Relaxed structures: Pm-3n V3Sb(110) on Pm-3m NdCd(110)

2 cells of V3Sb(110) on 3 of NdCd(110), with [1-10] along [1-11]; the film is strained by −4.4% and −4.4% in the plane and +3.9% along its normal. The learned potential PET-MAD placed the film on the substrate, for up to three pairs of terminations. DFT then relaxed up to 6 Å on each side of the interface, with the rest of the substrate held and the rest of the film rigid, and the same atoms of each slab alone.

The interface (15 Cd, 15 Nd, 16 Sb and 48 V atoms), relaxed in r2SCAN+rVV10:
94
Lattice="3.8227 5.4061 0 -7.6454 5.4061 0 0 0 40.32" pbc="T T F"
Nd -3.825 5.405 6.844
Nd -0.003 5.405 6.844
Nd 3.82 5.405 6.844
Cd -1.91 2.705 7.145
Cd 1.913 2.705 7.145
Cd -1.91 8.111 7.145
Cd -5.729 5.41 9.534
Cd -1.906 5.41 9.534
Cd 1.917 5.41 9.534
Nd -0.007 2.701 9.849
Nd -3.83 8.107 9.849
Nd -0.007 8.107 9.849
Nd 0 0 12.56
Cd -1.911 2.703 12.56
Cd 1.911 2.703 12.56
Nd -3.823 5.406 12.56
Nd 0 5.406 12.56
Cd -1.911 8.109 12.56
Cd 1.811 5.396 15.15
Nd -3.957 8.017 15.236
Nd -0.013 2.675 15.319
Cd -5.815 5.215 15.342
Cd -1.724 5.72 15.26
Nd -3.432 2.882 15.396
Cd -1.823 8.231 17.459
Nd 3.284 4.673 17.929
Cd 1.459 2.22 18.053
Nd -3.9 5.454 18.108
Nd -0.331 5.57 18.191
Cd -1.373 2.388 18.598
V -3.648 3.116 20.019
V -6.819 5.754 19.997
V -2.503 8.161 20.025
V 1.441 5.577 20.147
V 0.699 3.122 20.789
V -1.185 4.4 20.944
V -4.936 7.266 20.854
V -3.115 5.728 20.999
V -5.418 4.42 21.541
V -0.667 7.047 21.499
V -4.455 9.84 21.544
V -1.589 1.72 21.55
Sb -6.852 6.454 22.633
Sb -3.094 3.664 22.683
Sb 0.787 5.09 22.69
Sb -3.016 7.826 22.671
V -0.675 3.035 23.597
V -4.478 5.757 23.618
V -1.62 5.757 23.604
V -5.413 8.494 23.608
V 2.706 5.77 24.459
V 0.776 7.102 24.485
V -1.146 8.464 24.487
V -3.048 9.834 24.459
V -2.576 4.41 25.282
V 0.295 4.415 25.288
V -6.396 7.117 25.272
V -3.53 7.12 25.281
Sb -1.139 2.386 26.26
Sb -4.962 5.089 26.26
Sb -1.139 6.442 26.261
Sb -4.961 9.145 26.261
V -3.516 3.079 27.218
V 1.239 5.749 27.22
V -7.339 5.782 27.218
V -2.584 8.452 27.22
V 0.771 3.062 28.059
V -1.141 4.414 28.059
V -3.052 5.765 28.059
V -4.963 7.117 28.059
V -1.608 1.727 28.895
V -5.43 4.43 28.895
V -0.671 7.103 28.895
V -4.493 9.806 28.895
Sb -3.047 3.745 29.832
Sb 0.768 5.083 29.83
Sb -6.87 6.448 29.832
Sb -3.055 7.786 29.83
V -0.656 3.074 30.838
V -4.479 5.777 30.838
V -1.624 5.757 30.837
V -5.447 8.46 30.837
V 2.682 5.766 31.582
V 0.773 7.116 31.578
V -1.141 8.469 31.582
V -3.05 9.819 31.578
V -2.622 4.351 32.47
V 0.344 4.48 32.466
V -6.444 7.054 32.47
V -3.479 7.183 32.466
Sb -1.162 2.358 33.477
Sb -4.984 5.061 33.477
Sb -1.116 6.468 33.478
Sb -4.939 9.171 33.478

The strained slab of Pm-3n V3Sb(110) alone (16 Sb and 48 V atoms), relaxed in r2SCAN+rVV10:
64
Lattice="3.8227 5.4061 0 -7.6454 5.4061 0 0 0 26.88" pbc="T T F"
V -3.461 3.176 6.729
V 1.163 5.658 6.729
V -7.281 5.88 6.729
V -2.659 8.36 6.728
V 0.756 3.071 7.579
V -1.154 4.422 7.579
V -3.067 5.774 7.579
V -4.976 7.125 7.578
V -1.634 1.715 8.069
V -5.457 4.418 8.068
V -0.673 7.128 8.069
V -4.497 9.832 8.068
Sb -3.092 3.708 9.321
Sb 0.784 5.136 9.321
Sb -6.915 6.411 9.321
Sb -3.038 7.84 9.321
V -0.679 3.067 10.244
V -4.501 5.77 10.244
V -1.629 5.778 10.244
V -5.452 8.481 10.244
V 2.669 5.774 11.119
V 0.757 7.125 11.12
V -1.154 8.477 11.12
V -3.066 9.828 11.12
V -2.584 4.428 11.921
V 0.275 4.417 11.921
V -6.407 7.131 11.921
V -3.547 7.12 11.921
Sb -1.155 2.395 12.898
Sb -4.977 5.098 12.898
Sb -1.154 6.45 12.899
Sb -4.977 9.153 12.899
V -3.531 3.088 13.856
V -7.354 5.791 13.856
V 1.224 5.758 13.857
V -2.599 8.461 13.857
V 0.755 3.071 14.697
V -1.156 4.423 14.696
V -3.067 5.774 14.697
V -4.979 7.126 14.696
V -1.623 1.736 15.532
V -5.446 4.439 15.532
V -0.686 7.112 15.532
V -4.509 9.815 15.532
Sb -3.063 3.754 16.469
Sb 0.752 5.092 16.467
Sb -6.886 6.457 16.469
Sb -3.07 7.795 16.467
V -0.671 3.083 17.475
V -4.494 5.786 17.475
V -1.639 5.766 17.474
V -5.462 8.469 17.474
V 2.666 5.775 18.219
V 0.758 7.125 18.216
V -1.157 8.478 18.219
V -3.065 9.828 18.216
V -2.637 4.36 19.107
V 0.328 4.489 19.103
V -6.46 7.063 19.107
V -3.494 7.192 19.103
Sb -1.177 2.367 20.114
Sb -5 5.07 20.114
Sb -1.131 6.477 20.116
Sb -4.954 9.18 20.116

The interface (15 Cd, 15 Nd, 16 Sb and 48 V atoms), relaxed in r2SCAN+rVV10:
94
Lattice="3.8227 5.4061 0 -7.6454 5.4061 0 0 0 40.96" pbc="T T F"
Nd -3.825 5.405 6.645
Nd -0.003 5.405 6.645
Nd 3.82 5.405 6.645
Cd -1.91 2.705 6.946
Cd 1.913 2.705 6.946
Cd -1.91 8.111 6.946
Cd -5.729 5.41 9.334
Cd -1.906 5.41 9.334
Cd 1.917 5.41 9.334
Nd -0.007 2.701 9.649
Nd -3.83 8.107 9.649
Nd -0.007 8.107 9.649
Nd 0 0 12.36
Cd -1.911 2.703 12.36
Cd 1.911 2.703 12.36
Nd -3.823 5.406 12.36
Nd 0 5.406 12.36
Cd -1.911 8.109 12.36
Nd -0.119 2.51 14.908
Cd 1.744 5.127 15.098
Nd -0.047 7.784 15.067
Nd -3.533 8.218 15.073
Cd -5.258 5.507 15.306
Cd -2.095 5.169 15.415
Cd 1.898 3.021 17.182
Nd 0.108 0.236 17.556
Cd -1.918 2.725 17.623
Cd -4.818 3.751 17.828
Nd 0.406 5.274 18.978
Nd -3.357 7.611 19.089
Sb -2.714 4.568 19.747
Sb 1.13 1.923 19.838
V -1.359 2.432 20.73
V -5.251 5.067 20.713
V -0.516 7.808 20.741
V 3.371 5.045 20.803
V 0.927 3.717 21.836
V -0.935 5.03 21.827
V -2.895 6.39 21.846
V -4.771 7.709 21.879
V 1.389 6.329 22.214
V -2.455 9.008 22.235
V -3.334 3.674 22.306
V 0.463 0.971 22.361
Sb -1.024 2.917 23.466
Sb 2.888 4.398 23.489
Sb -4.852 5.591 23.462
Sb -0.924 7.106 23.476
V 1.422 2.308 24.39
V -2.406 5.016 24.39
V 0.448 4.998 24.397
V -3.379 7.687 24.402
V -0.974 0.959 25.288
V -2.884 2.308 25.289
V -4.795 3.656 25.293
V -6.708 5.009 25.291
V -0.508 3.639 26.094
V 2.382 3.673 26.095
V -4.33 6.342 26.094
V -1.44 6.376 26.095
Sb 0.937 1.628 27.053
Sb -2.886 4.331 27.053
Sb 0.937 5.683 27.054
Sb -2.886 8.386 27.054
V -1.44 2.321 28.011
V -5.263 5.024 28.011
V 3.315 4.991 28.012
V -0.508 7.694 28.012
V 0.938 3.658 28.816
V -0.973 5.009 28.816
V -2.885 6.361 28.816
V -4.795 7.712 28.816
V 0.47 0.968 29.702
V -3.353 3.671 29.702
V 1.409 6.35 29.679
V -2.413 9.053 29.679
Sb -0.956 3.006 30.598
Sb 2.833 4.309 30.609
Sb -4.778 5.709 30.598
Sb -0.99 7.012 30.609
V 1.406 2.292 31.746
V -2.416 4.995 31.746
V 0.453 5.001 31.684
V -3.37 7.704 31.684
V -0.988 0.967 32.352
V -2.868 2.295 32.351
V -4.81 3.67 32.352
V -6.691 4.998 32.351
V -0.526 3.621 33.213
V 2.453 3.777 33.236
V -4.349 6.324 33.213
V -1.369 6.48 33.236
Sb 0.975 5.739 34.336
Sb -2.848 8.442 34.336

The strained slab of Pm-3n V3Sb(110) alone (16 Sb and 48 V atoms), relaxed in r2SCAN+rVV10:
64
Lattice="3.8227 5.4061 0 -7.6454 5.4061 0 0 0 28" pbc="T T F"
Sb 0.998 1.71 6.67
Sb -2.824 4.413 6.67
V -1.318 2.491 7.789
V 3.303 4.982 7.814
V -5.14 5.194 7.788
V -0.524 7.689 7.813
V 0.943 3.656 8.672
V -0.953 5.001 8.669
V -2.879 6.358 8.671
V -4.777 7.704 8.669
V 0.453 0.925 9.328
V -3.369 3.627 9.328
V 1.429 6.356 9.265
V -2.393 9.059 9.265
Sb -0.981 2.951 10.426
Sb 2.869 4.339 10.425
Sb -4.804 5.654 10.426
Sb -0.954 7.042 10.425
V 1.42 2.292 11.36
V -2.403 4.995 11.36
V 0.474 5.007 11.365
V -3.349 7.71 11.365
V -0.965 0.942 12.206
V -2.879 2.296 12.206
V -4.787 3.645 12.206
V -6.702 4.999 12.206
V -0.5 3.627 13.042
V 2.39 3.662 13.043
V -4.323 6.33 13.042
V -1.433 6.365 13.043
Sb 0.944 1.616 14
Sb -2.879 4.319 14
Sb 0.944 5.672 14.001
Sb -2.878 8.375 14.001
V -1.433 2.31 14.958
V -5.256 5.013 14.958
V 3.322 4.98 14.959
V -0.501 7.683 14.959
V 0.945 3.647 15.763
V -0.965 4.997 15.763
V -2.877 6.35 15.763
V -4.788 7.7 15.763
V 0.477 0.957 16.649
V -3.346 3.66 16.649
V 1.417 6.338 16.627
V -2.406 9.041 16.627
Sb -0.948 2.995 17.546
Sb -4.771 5.697 17.546
Sb 2.84 4.297 17.556
Sb -0.983 7 17.556
V 0.46 4.989 18.631
V -3.362 7.692 18.631
V 1.414 2.281 18.694
V -2.409 4.984 18.694
V -0.98 0.955 19.299
V -2.861 2.283 19.298
V -4.803 3.658 19.299
V -6.683 4.986 19.298
V -0.519 3.61 20.161
V 2.461 3.766 20.184
V -4.342 6.313 20.161
V -1.362 6.469 20.184
Sb 0.982 5.727 21.283
Sb -2.841 8.431 21.283

The interface (15 Cd, 15 Nd, 16 Sb and 48 V atoms), relaxed in r2SCAN+rVV10:
94
Lattice="3.8227 5.4061 0 -7.6454 5.4061 0 0 0 40.32" pbc="T T F"
Nd -3.825 5.405 6.576
Nd -0.003 5.405 6.576
Nd 3.82 5.405 6.576
Cd -1.91 2.705 6.877
Cd 1.913 2.705 6.877
Cd -1.91 8.111 6.877
Cd -5.729 5.41 9.266
Cd -1.906 5.41 9.266
Cd 1.917 5.41 9.266
Nd -0.007 2.701 9.581
Nd -3.83 8.107 9.581
Nd -0.007 8.107 9.581
Nd 0 0 12.292
Cd -1.911 2.703 12.292
Cd 1.911 2.703 12.292
Nd -3.823 5.406 12.292
Nd 0 5.406 12.292
Cd -1.911 8.109 12.292
Nd 0.075 2.845 14.914
Nd -3.845 8.098 14.947
Nd -0.144 8.026 14.988
Cd -1.984 5.331 15.212
Cd -5.863 5.429 15.224
Cd 2.009 5.531 15.19
Cd -1.799 2.75 17.291
Cd -5.725 8.005 17.499
Cd -2.213 8.085 17.609
Nd -3.838 5.209 17.959
Nd 3.561 5.441 18.145
Nd 0.021 5.549 18.134
Sb -2.067 2.28 20.164
Sb 1.711 3.726 20.237
Sb -5.847 4.941 20.342
Sb -2.09 6.463 20.3
V 0.294 1.597 21.348
V -3.499 4.256 21.391
V -0.657 4.392 21.355
V -4.446 7.162 21.353
V 1.75 5.715 22.153
V -0.154 7.071 22.168
V -3.998 9.748 22.174
V -2.073 8.396 22.253
V -1.594 2.994 22.931
V 1.263 3.001 22.938
V -5.402 5.711 22.973
V -2.569 5.705 22.972
Sb -0.161 0.968 23.963
Sb -3.978 3.675 23.994
Sb -0.168 5.033 23.96
Sb -4.001 7.736 23.99
V 2.204 4.345 24.92
V -1.612 7.041 24.927
V 1.286 7.062 24.923
V -2.543 9.774 24.923
V -0.166 3 25.76
V -2.072 4.354 25.764
V -3.989 5.706 25.769
V -5.905 7.053 25.765
V 0.3 5.686 26.607
V 3.19 5.721 26.607
V -3.522 8.389 26.607
V -0.632 8.424 26.607
Sb -2.077 2.325 27.566
Sb 1.745 3.676 27.565
Sb -5.9 5.028 27.566
Sb -2.078 6.379 27.565
V 0.3 1.633 28.524
V -3.522 4.336 28.524
V -0.632 4.369 28.523
V -4.455 7.072 28.523
V 1.745 5.703 29.323
V -0.168 7.054 29.323
V -2.078 8.406 29.323
V -3.99 9.757 29.323
V -1.609 2.986 30.206
V 1.278 3.016 30.205
V -5.431 5.689 30.206
V -2.545 5.718 30.205
Sb -0.184 0.945 31.112
Sb -4.007 3.648 31.112
Sb -0.147 5.055 31.111
Sb -3.969 7.758 31.111
V 2.214 4.34 32.269
V -1.608 7.043 32.269
V 1.276 7.067 32.27
V -2.547 9.77 32.27
V -0.176 2.999 32.869
V -2.078 4.357 32.87
V -3.999 5.702 32.869
V -5.9 7.06 32.87
V 0.263 5.631 33.712
V 3.233 5.76 33.712
V -3.56 8.334 33.712
V -0.59 8.463 33.712

The strained slab of Pm-3n V3Sb(110) alone (16 Sb and 48 V atoms), relaxed in r2SCAN+rVV10:
64
Lattice="3.8227 5.4061 0 -7.6454 5.4061 0 0 0 26.88" pbc="T T F"
Sb -2.103 2.298 6.698
Sb 1.739 3.677 6.698
Sb -5.925 5.002 6.698
Sb -2.083 6.38 6.698
V 0.222 1.532 7.729
V -3.6 4.235 7.729
V -0.586 4.443 7.729
V -4.408 7.146 7.729
V 1.729 5.691 8.633
V -0.182 7.043 8.633
V -2.093 8.394 8.633
V -4.005 9.746 8.633
V -1.602 3.008 9.365
V 1.237 2.969 9.366
V -5.424 5.711 9.365
V -2.586 5.672 9.366
Sb -0.176 0.97 10.394
Sb -3.999 3.673 10.394
Sb -0.188 5.007 10.394
Sb -4.011 7.71 10.394
V 2.201 4.332 11.322
V -1.621 7.035 11.322
V 1.257 7.051 11.322
V -2.566 9.755 11.322
V -0.182 2.989 12.172
V -2.094 4.34 12.172
V -4.005 5.692 12.172
V -5.916 7.043 12.172
V 0.284 5.675 13.014
V 3.174 5.709 13.015
V -3.538 8.378 13.014
V -0.648 8.412 13.015
Sb -2.093 2.313 13.974
Sb 1.729 3.664 13.973
Sb -5.916 5.016 13.974
Sb -2.094 6.367 13.973
V 0.284 1.621 14.932
V -3.538 4.324 14.932
V -0.648 4.357 14.931
V -4.471 7.06 14.931
V 1.729 5.691 15.731
V -0.184 7.042 15.731
V -2.094 8.394 15.731
V -4.006 9.745 15.731
V -1.625 2.974 16.614
V 1.262 3.004 16.613
V -5.448 5.677 16.614
V -2.561 5.707 16.613
Sb -0.2 0.933 17.52
Sb -4.023 3.636 17.52
Sb -0.163 5.043 17.52
Sb -3.985 7.746 17.52
V 2.198 4.328 18.677
V -1.624 7.031 18.677
V 1.26 7.055 18.679
V -2.563 9.759 18.679
V -0.192 2.987 19.277
V -2.094 4.345 19.278
V -4.015 5.69 19.277
V -5.916 7.048 19.278
V 0.247 5.619 20.12
V 3.217 5.748 20.12
V -3.576 8.322 20.12
V -0.606 8.451 20.12
